Relaxed crystal structures

CsPaF6 (Cmme), relaxed in r2SCAN+rVV10:
{"group": "Cmme", "cell": {"a": 8.038, "b": 12.828, "c": 5.909}, "sites": [["Cs", "4g", 0, 0.25, 0.4365], ["Pa", "4a", 0.25, 0, 0], ["F", "8m", 0, 0.0592, 0.1591], ["F", "16o", 0.3057, 0.1181, 0.2345]]}

RbAsF6 (Fm-3m), relaxed in r2SCAN+rVV10:
{"group": "Fm-3m", "cell": {"a": 9.003}, "sites": [["As", "4a", 0, 0, 0], ["Rb", "4b", 0.5, 0.5, 0.5], ["F", "24e", 0.193, 0, 0]]}

KPaF6 (P-31c), relaxed in r2SCAN+rVV10:
{"group": "P-31c", "cell": {"a": 5.237, "c": 12.639}, "sites": [["Pa", "2b", 0, 0, 0], ["K", "2c", "1/3", "2/3", 0.25], ["F", "12i", 0.3225, 0.3184, 0.1003]]}

CsPaF6 (P-31c), relaxed in r2SCAN+rVV10:
{"group": "P-31c", "cell": {"a": 5.314, "c": 14.115}, "sites": [["Pa", "2b", 0, 0, 0], ["Cs", "2c", "1/3", "2/3", 0.25], ["F", "12i", 0.3225, 0.3069, 0.0902]]}

Cs2PaF7 (Cmme), relaxed in r2SCAN+rVV10:
{"group": "Cmme", "cell": {"a": 8.58, "b": 9.235, "c": 11.401}, "sites": [["Cs", "4a", 0.25, 0, 0], ["Cs", "4g", 0, 0.25, 0.6363], ["Pa", "4g", 0, 0.25, 0.2397], ["F", "4g", 0, 0.25, 0.0471], ["F", "8n", 0.24, 0.25, 0.1785], ["F", "8n", 0.1482, 0.25, 0.3921], ["F", "8m", 0, 0.0204, 0.2205]]}

CsRbPaF7 (Cmme), relaxed in r2SCAN+rVV10:
{"group": "Cmme", "cell": {"a": 8.291, "b": 9.044, "c": 11.293}, "sites": [["Cs", "4a", 0.25, 0, 0], ["Rb", "4g", 0, 0.25, 0.6356], ["Pa", "4g", 0, 0.25, 0.2486], ["F", "4g", 0, 0.25, 0.0531], ["F", "8n", 0.2482, 0.25, 0.186], ["F", "8n", 0.1533, 0.25, 0.4015], ["F", "8m", 0, 0.0154, 0.2313]]}

CsRbPaF7 (P2/c), relaxed in r2SCAN+rVV10:
{"group": "P2/n", "cell": {"a": 6.151, "b": 10.873, "c": 6.185, "beta": 91.66}, "sites": [["Cs", "2e", 0.25, -0.0038, 0.25], ["Rb", "2f", 0.75, 0.6398, 0.25], ["Pa", "2f", 0.75, 0.2548, 0.25], ["F", "2f", 0.75, 0.0527, 0.25], ["F", "4g", 0.0074, 0.2052, 0.4771], ["F", "4g", 0.7723, 0.4112, 0.4615], ["F", "4g", 0.499, 0.2146, 0.4737]]}

Cs2PaF7 (Pmmn), relaxed in r2SCAN+rVV10:
{"group": "Pmmn", "origin": 2, "cell": {"a": 6.137, "b": 6.266, "c": 11.338}, "sites": [["Cs", "2b", 0.25, 0.75, 0.0056], ["Cs", "2a", 0.25, 0.25, 0.6323], ["Pa", "2a", 0.25, 0.25, 0.2425], ["F", "2a", 0.25, 0.25, 0.0491], ["F", "8g", 0.5046, 0.472, 0.2001], ["F", "4e", 0.25, 0.46, 0.3933]]}

Cs2PaF7 (Pmmn), relaxed in r2SCAN:
{"group": "Pmmn", "origin": 2, "cell": {"a": 6.321, "b": 6.454, "c": 11.255}, "sites": [["Cs", "2b", 0.25, 0.75, 0.0043], ["Cs", "2a", 0.25, 0.25, 0.6389], ["Pa", "2a", 0.25, 0.25, 0.2428], ["F", "2a", 0.25, 0.25, 0.0484], ["F", "8g", 0.4987, 0.466, 0.2006], ["F", "4e", 0.25, 0.4526, 0.3947]]}
